Relaxed structures from a DFT study of these cases:
- dimethylbis(methylcyclopentadienyl)hafnium adsorbed on a full inhibitor layer of aniline (bound by aniline → C6H6N* + ½ H2; 2.0 per nm²) on bare W(110)
- the reaction Hf(MeCp)2Me2 → C14H19Hf* + H* (by C-H scission; Hf(MeCp)2Me2 = dimethylbis(methylcyclopentadienyl)hafnium) at a full inhibitor layer of aniline (bound by aniline → C6H6N* + ½ H2; 2.0 per nm²) on bare W(110)
- dimethylbis(methylcyclopentadienyl)hafnium adsorbed on a full inhibitor layer of aniline (bound by aniline → C6H6N* + ½ H2; 2.0 per nm²), less one molecule per cell, on bare W(110)
- the reaction Hf(MeCp)2Me2 → C14H19Hf* + H* (by C-H scission; Hf(MeCp)2Me2 = dimethylbis(methylcyclopentadienyl)hafnium) at a full inhibitor layer of aniline (bound by aniline → C6H6N* + ½ H2; 2.0 per nm²), less one molecule per cell, on bare W(110)

They can include metastable forms and reference structures, such as a clean host or a free molecule. Learned potentials proposed many of the starting structures, and made any amorphous part.

A slab (C26H32HfN2W84), relaxed in r2SCAN+rVV10 with the first 42 atoms held:
145
Lattice="12.9382 0 0 -5.9863 11.47 0 0 0 27.5" pbc="T T F"
W 3.862 0.273 6
W 11.586 0.819 6
W 6.373 1.365 6
W 1.159 1.912 6
W 8.883 2.458 6
W 3.669 3.004 6
W -1.545 3.55 6
W 6.179 4.096 6
W 0.965 4.643 6
W 8.69 5.189 6
W 3.476 5.735 6
W -1.738 6.281 6
W 5.986 6.827 6
W 0.772 7.374 6
W 8.497 7.92 6
W 3.283 8.466 6
W -1.931 9.012 6
W 5.793 9.558 6
W 0.579 10.104 6
W -4.635 10.651 6
W 3.09 11.197 6
W 0 0 8.235
W 7.724 0.546 8.235
W 2.51 1.092 8.235
W 10.235 1.639 8.235
W 5.021 2.185 8.235
W -0.193 2.731 8.235
W 7.531 3.277 8.235
W 2.317 3.823 8.235
W 10.042 4.37 8.235
W 4.828 4.916 8.235
W -0.386 5.462 8.235
W 7.338 6.008 8.235
W 2.124 6.554 8.235
W -3.09 7.101 8.235
W 4.635 7.647 8.235
W -0.579 8.193 8.235
W 7.145 8.739 8.235
W 1.931 9.285 8.235
W -3.283 9.832 8.235
W 4.441 10.378 8.235
W -0.772 10.924 8.235
W 6.378 1.334 10.444
W 8.874 2.477 10.441
W -1.751 6.275 10.446
W -1.955 9.024 10.447
W 3.853 0.277 10.483
W 11.597 0.824 10.469
W 1.169 1.911 10.504
W 3.682 3.018 10.505
W -1.563 3.542 10.474
W 6.187 4.085 10.468
W 0.942 4.638 10.461
W 8.692 5.198 10.459
W 3.477 5.72 10.482
W 5.966 6.813 10.492
W 0.772 7.373 10.45
W 8.482 7.939 10.477
W 3.289 8.475 10.497
W 5.804 9.573 10.498
W 0.584 10.076 10.454
W -4.628 10.666 10.47
W 3.095 11.191 10.47
W 7.493 3.239 12.527
W 7.675 0.504 12.586
W -0.448 5.425 12.629
W -3.098 7.11 12.648
W -0.559 8.122 12.612
W 7.185 8.721 12.614
W -0.747 10.905 12.607
W 2.547 1.081 12.674
W 10.165 1.636 12.661
W 5.031 2.157 12.674
W 2.225 3.929 12.734
W 10.062 4.379 12.737
W 7.386 5.98 12.659
W 2.106 6.554 12.66
W 4.675 7.623 12.677
W 1.916 9.233 12.703
W -3.2 9.808 12.744
W 4.433 10.402 12.719
W -5.94 11.444 12.729
W -0.193 2.718 12.761
W 4.953 4.898 12.809
H 3.67 9.045 13.765
C 1.009 7.941 14.314
N 3.784 1.843 14.39
N 9.949 2.948 14.419
H 0.124 5.794 14.396
C -0.139 6.955 14.415
C 9.215 5.979 14.507
H -0.874 10.92 14.535
C 3.812 3.246 14.628
C 4.001 6.035 14.627
C -1.916 10.369 14.636
C 10.977 2.011 14.66
H 9.664 4.97 14.685
C 2.633 5.404 14.663
H 8.104 5.809 14.695
C 10.488 0.62 14.751
C 2.557 3.937 14.843
C 5.52 11.048 14.8
C 0.358 1.319 14.904
C -0.58 2.426 14.91
H 9.091 2.718 14.916
H 4.048 7.092 14.942
C 5.071 3.861 14.978
C 6.895 11.431 14.96
H 4.2 1.296 15.139
C 5.146 5.263 15.064
H 1.374 1.527 15.221
H 5.257 10.088 15.233
H 9.576 0.458 15.32
H 5.906 3.235 15.277
H 1.924 5.916 15.308
Hf -2.849 8.2 15.264
H -5.338 10.68 15.264
H -2.429 11.087 15.281
H -1.417 9.651 15.369
H 6.012 5.766 15.465
H -0.396 3.272 15.566
H 1.872 3.538 15.587
H 9.489 6.275 15.572
H 1.967 10.468 15.552
C 1.115 8.505 15.674
C -0.79 7.14 15.758
H 3.127 9.222 15.965
C 2.092 9.539 16.123
H -1.094 6.218 16.265
H 7.136 8.602 16.346
C 0.121 8.02 16.474
H -4.165 10.733 16.675
C 8.127 8.592 16.782
H 7.399 5.86 16.889
C -3.952 9.712 16.943
H 1.956 9.76 17.184
C 8.762 7.463 17.366
H -0.01 8.323 17.508
H 8.912 5.33 17.632
C 8.158 6.12 17.625
C -2.775 9.268 17.58
C -2.907 7.885 17.827
H -1.92 9.881 17.823
H -2.176 7.25 18.305
H 7.671 6.117 18.604
